Relaxed surfaces of SiBe3Co4 (Im-3m)

Miller indices refer to the conventional cell with roughly a = 5.2 Å. A slab's termination, or an adsorbate's site, needn't be the most stable one. Unless it was free, the lattice is the bulk crystal's, which may come from another functional.

A (110) slab (9 Be, 12 Co and 3 Si atoms), relaxed in r2SCAN with the first 8 atoms held:
24
Lattice="4.5313 0 0 -1.5104 4.2721 0 0 0 23.2694" pbc="T T F"
Si 0 0 10.71
Co 2.266 0 10.71
Co -0.755 2.136 10.71
Be 1.51 2.136 10.71
Co 0.755 1.068 12.56
Be 3.021 1.068 12.56
Be 0 3.204 12.56
Co 2.266 3.204 12.56
Si 1.51 2.136 6.93
Co 2.266 0 7.05
Co -0.755 2.136 7.05
Be 0 0 7.09
Co 0.76 1.075 8.865
Be 3.026 1.064 8.872
Be -0.005 3.208 8.872
Co 2.261 3.197 8.865
Be 0 0 14.397
Co 2.266 0 14.39
Co -0.755 2.136 14.39
Si 1.51 2.136 14.433
Co 0.74 1.046 16.228
Be 3.02 1.069 16.18
Be 0.001 3.203 16.18
Co 2.281 3.226 16.228

A (100) slab (12 Be, 16 Co and 4 Si atoms), relaxed in r2SCAN with the first 16 atoms held:
32
Lattice="5.2322 0 0 0 5.2322 0 0 0 23.1764" pbc="T T F"
Be 0 0 9.626
Be 2.616 0 9.626
Be 0 2.616 9.626
Si 2.616 2.616 9.626
Co 1.308 1.308 10.934
Co 3.924 1.308 10.934
Co 1.308 3.924 10.934
Co 3.924 3.924 10.934
Si 0 0 12.242
Be 2.616 0 12.242
Be 0 2.616 12.242
Be 2.616 2.616 12.242
Co 1.308 1.308 13.55
Co 3.924 1.308 13.55
Co 1.308 3.924 13.55
Co 3.924 3.924 13.55
Si 0 0 7.077
Be 2.616 0 7.198
Be 0 2.616 7.198
Be 2.616 2.616 7.184
Co 1.311 1.311 8.266
Co 3.922 1.311 8.266
Co 1.311 3.922 8.266
Co 3.922 3.922 8.266
Be 0 0 14.744
Be 2.616 0 14.811
Be 0 2.616 14.811
Si 2.616 2.616 14.98
Co 1.216 1.216 16.082
Co 4.016 1.216 16.082
Co 1.216 4.016 16.082
Co 4.016 4.016 16.082

A (310) slab (21 Be, 28 Co and 7 Si atoms), relaxed in r2SCAN with the first 24 atoms held:
56
Lattice="5.2322 0 0 -2.6161 8.2729 0 0 0 24.7748" pbc="T T F"
Co 1.308 1.655 10.319
Co 3.924 1.655 10.319
Be 0 5.791 10.319
Be 2.616 5.791 10.319
Be 0 0 11.146
Si 2.616 0 11.146
Co -1.308 4.136 11.146
Co 1.308 4.136 11.146
Be 0 2.482 11.974
Be 2.616 2.482 11.974
Co -1.308 6.618 11.974
Co 1.308 6.618 11.974
Co 1.308 0.827 12.801
Co 3.924 0.827 12.801
Be 0 4.964 12.801
Si 2.616 4.964 12.801
Co 1.308 3.309 13.628
Co 3.924 3.309 13.628
Be 0 7.446 13.628
Be 2.616 7.446 13.628
Si 0 1.655 14.456
Be 2.616 1.655 14.456
Co -1.308 5.791 14.456
Co 1.308 5.791 14.456
Co 1.38 0.134 7.146
Co 3.852 0.134 7.146
Be 0 3.998 7.222
Be 2.616 3.992 7.244
Si 2.616 6.683 7.724
Co 1.328 2.372 7.832
Co 3.904 2.372 7.832
Be 0 6.641 7.879
Co -1.32 5.001 8.61
Co 1.32 5.001 8.61
Be 0 0.784 8.763
Be 2.616 0.79 8.791
Si 0 3.303 9.444
Be 2.616 3.311 9.469
Co -1.319 7.413 9.498
Co 1.319 7.413 9.498
Co 1.312 0.016 15.269
Co 3.92 0.016 15.269
Be 0 4.149 15.32
Be 2.616 4.146 15.313
Be 2.616 6.637 16.014
Si 0 6.641 16.094
Co 1.311 2.457 16.157
Co 3.921 2.457 16.157
Be 0 0.808 16.876
Be 2.616 0.795 16.9
Co -1.319 5.027 16.973
Co 1.319 5.027 16.973
Be 0 3.417 17.541
Si 2.616 3.397 17.678
Co -1.379 7.399 17.659
Co 1.379 7.399 17.659

A (211) slab (15 Be, 20 Co and 5 Si atoms), relaxed in r2SCAN with the first 16 atoms held:
40
Lattice="4.5313 0 0 0 7.3995 0 0 0 23.6323" pbc="T T F"
Si 1.51 0 10.214
Co 3.776 0 10.214
Be 1.51 3.7 10.214
Co 3.776 3.7 10.214
Be 0 1.85 11.282
Co 2.266 1.85 11.282
Be 0 5.55 11.282
Co 2.266 5.55 11.282
Co 0.755 0 12.35
Be 3.021 0 12.35
Co 0.755 3.7 12.35
Si 3.021 3.7 12.35
Be 1.51 1.85 13.418
Co 3.776 1.85 13.418
Be 1.51 5.55 13.418
Co 3.776 5.55 13.418
Co 3.705 1.764 7.13
Co 3.705 5.635 7.13
Be 1.468 1.812 7.213
Be 1.468 5.587 7.213
Si 0.02 3.7 7.953
Co 2.279 3.7 8.041
Be 0.112 0 8.118
Co 2.341 0 8.073
Co 0.733 1.871 9.182
Be 2.991 1.868 9.191
Co 0.733 5.529 9.182
Be 2.991 5.531 9.191
Be 0.002 3.7 14.442
Si 0.01 0 14.48
Co 2.268 0 14.456
Co 2.258 3.7 14.485
Be 2.958 1.86 15.539
Be 2.958 5.54 15.539
Co 0.711 1.865 15.605
Co 0.711 5.535 15.605
Be 1.552 0 16.433
Co 3.81 0 16.548
Co 3.86 3.7 16.529
Si 1.618 3.7 16.654
